Relaxed crystal structures

Li2S (Fm-3m), relaxed in PBE:
{"group": "Fm-3m", "cell": {"a": 5.706}, "sites": [["Li", "8c", 0.25, 0.25, 0.25], ["S", "4a", 0, 0, 0]]}

Li3HS (Pm-3m), relaxed in PBE:
{"group": "Pm-3m", "cell": {"a": 3.801}, "sites": [["S", "1a", 0, 0, 0], ["H", "1b", 0.5, 0.5, 0.5], ["Li", "3c", 0, 0.5, 0.5]]}

Li2S (Pnma), relaxed in PBE:
{"group": "Pnma", "cell": {"a": 6.301, "b": 3.807, "c": 7.242}, "sites": [["S", "4c", 0.2451, 0.25, 0.1101], ["Li", "4c", 0.3588, 0.25, 0.4282], ["Li", "4c", 0.0213, 0.75, 0.3357]]}

Li2TiS3 (C2/m), relaxed in PBE:
{"group": "C2/m", "cell": {"a": 6.181, "b": 10.712, "c": 6.33, "beta": 109.16}, "sites": [["Ti", "4g", 0, 0.1677, 0], ["Li", "2b", 0, 0.5, 0], ["Li", "2c", 0, 0, 0.5], ["Li", "4h", 0, 0.3366, 0.5], ["S", "4i", 0.2261, 0, 0.2346], ["S", "8j", 0.2542, 0.3239, 0.2331]]}

Li6OS2 (Fm-3m), relaxed in PBE:
{"group": "Fm-3m", "cell": {"a": 7.816}, "sites": [["O", "4a", 0, 0, 0], ["S", "8c", 0.25, 0.25, 0.25], ["Li", "24e", 0.2294, 0, 0]]}

Li5C3S2 (P-3m1), relaxed in PBE:
{"group": "P-3m1", "cell": {"a": 4.255, "c": 20.398}, "sites": [["C", "6g", 0.3331, 0, 0], ["S", "2c", 0, 0, 0.2615], ["S", "2d", "1/3", "2/3", 0.4211], ["Li", "2d", "1/3", "2/3", 0.0906], ["Li", "2d", "2/3", "1/3", 0.2323], ["Li", "2d", "1/3", "2/3", 0.302], ["Li", "2c", 0, 0, 0.3821], ["Li", "2d", "2/3", "1/3", 0.4594]]}

Li5C3S2 (P-3m1), relaxed in PBE:
{"group": "P-3m1", "cell": {"a": 4.285, "c": 18.097}, "sites": [["C", "6g", 0.3337, 0, 0], ["S", "2c", 0, 0, 0.2321], ["S", "2d", "1/3", "2/3", 0.4112], ["Li", "2c", 0, 0, 0.0985], ["Li", "2d", "2/3", "1/3", 0.204], ["Li", "2d", "1/3", "2/3", 0.2789], ["Li", "2c", 0, 0, 0.3701], ["Li", "2d", "2/3", "1/3", 0.4543]]}

Li3HS (P63/mmc), relaxed in PBE:
{"group": "P6_3/mmc", "cell": {"a": 3.942, "c": 10.339}, "sites": [["S", "2a", 0, 0, 0], ["H", "2c", "1/3", "2/3", 0.25], ["Li", "2b", 0, 0, 0.25], ["Li", "4f", "1/3", "2/3", 0.076]]}

Li7NS2 (P-3m1), relaxed in PBE:
{"group": "P-3m1", "cell": {"a": 3.901, "c": 9.883}, "sites": [["N", "1a", 0, 0, 0], ["S", "2d", "1/3", "2/3", 0.3468], ["Li", "2d", "1/3", "2/3", 0.0248], ["Li", "2c", 0, 0, 0.1906], ["Li", "2d", "2/3", "1/3", 0.3821], ["Li", "1b", 0, 0, 0.5]]}

Li6OS2 (P-3m1), relaxed in PBE:
{"group": "P-3m1", "cell": {"a": 3.849, "c": 9.147}, "sites": [["O", "1a", 0, 0, 0], ["S", "2d", "1/3", "2/3", 0.317], ["Li", "2d", "1/3", "2/3", 0.0567], ["Li", "2c", 0, 0, 0.2117], ["Li", "2d", "2/3", "1/3", 0.4099]]}

Li5HS2 (P63/mmc), relaxed in PBE:
{"group": "P6_3/mmc", "cell": {"a": 3.986, "c": 16.9}, "sites": [["S", "4f", "1/3", "2/3", 0.0983], ["H", "2b", 0, 0, 0.25], ["Li", "2c", "1/3", "2/3", 0.25], ["Li", "4e", 0, 0, 0.1436], ["Li", "4f", "2/3", "1/3", 0.0483]]}

Li5AlS4 (P21/m), relaxed in PBE:
{"group": "P2_1/m", "cell": {"a": 6.903, "b": 7.811, "c": 6.248, "beta": 89.15}, "sites": [["Al", "2e", 0.8262, 0.25, 0.6316], ["S", "2e", 0.8258, 0.25, 0.2671], ["S", "2e", 0.1322, 0.25, 0.7524], ["S", "4f", 0.6689, 0.0144, 0.7573], ["Li", "2e", 0.1654, 0.25, 0.3438], ["Li", "4f", 0.6662, -0.0153, 0.3538], ["Li", "2a", 0, 0, 0], ["Li", "2e", 0.5407, 0.25, 0.0143]]}

Li2BeS2 (P-4m2), relaxed in PBE:
{"group": "P-4m2", "cell": {"a": 3.688, "c": 5.402}, "sites": [["Be", "1a", 0, 0, 0], ["S", "2g", 0, 0.5, 0.2199], ["Li", "1c", 0.5, 0.5, 0.5], ["Li", "1d", 0, 0, 0.5]]}
